NbBiO5 (P4/n)

NbBiO5 was derived from NbAsO5 (P4/n; itself a constructed crystal) by replacing As by Bi.

How was it computed?
We optimised the atoms and lattice with plane-wave r2SCAN in our DFT code, keeping the symmetry. We then ran the hybrid HSE06 (VASP) on the result. For comparison we relaxed it with PBEsol (our DFT code) and the machine-learned potential PET-OMat-S.

Computing times, on virtual CPUs of a shared AMD EPYC server
Method | k-points | One run
r2SCAN (our DFT code) | 4×4×6 | 33 s on 1 CPU
PBEsol (our DFT code) | 4×4×6 | 23 s on 1 CPU
MGGAC (VASP) | 4×4×6 | not given
r2SCAN+rVV10 (our DFT code) | 4×4×6 | 22 s on 1 CPU
HSE06 (VASP) | 2×2×3 | not given
RS-DDH (VASP) | 2×2×3 | not given
PET-OMat-S | n/a | under 1 s on 1 CPU
One run is the wall time to compute the 14-atom cell from scratch, at fixed geometry with those k-points, plus any analysis of its bands, orbitals and charges, which differs between methods. One run of RS-DDH (VASP) leaves out the run for its permittivity.

Spin-orbit coupling is left out of the properties listed below, though the crystal holds Bi.

Where are the atoms?
The crystal is tetragonal, P4/n (No. 85, origin choice 1), with a = 6.959 Å, c = 3.984 Å. Its sites are O 2c (0, 1/2, 0.225), 8g (0.225, 0.078, 0.279); Bi 2a (0, 0, 0); Nb 2c (1/2, 0, 0.322). Nb has 6 O at 1.80 to 2.18 Å; Bi has 4 O at 2.00 Å.

What is known of its stability?
At 0 K, PBEsol finds it unstable against strain.

What does the calculation predict?
Property | Method and value
Band gap (eV) | r2SCAN gives 0.73, HSE06 gives 1.77, PBEsol gives 0.27
Formation energy (eV/atom) | r2SCAN gives −1.687, PBEsol gives −1.578
Volume per atom (Å³) | r2SCAN gives 13.78, PBEsol gives 13.76, PET-OMat-S gives 14.76
Harmonic-mean electron mass (m_e) | r2SCAN gives 0.459
Harmonic-mean hole mass (m_e) | r2SCAN gives 2.88
Highest TO phonon at Γ (cm⁻¹) | PBEsol gives 767, PET-OMat-S gives 743

In r2SCAN the gap is indirect; the valence edge is mainly O p; the conduction edge is mainly O p, Bi s and Nb d.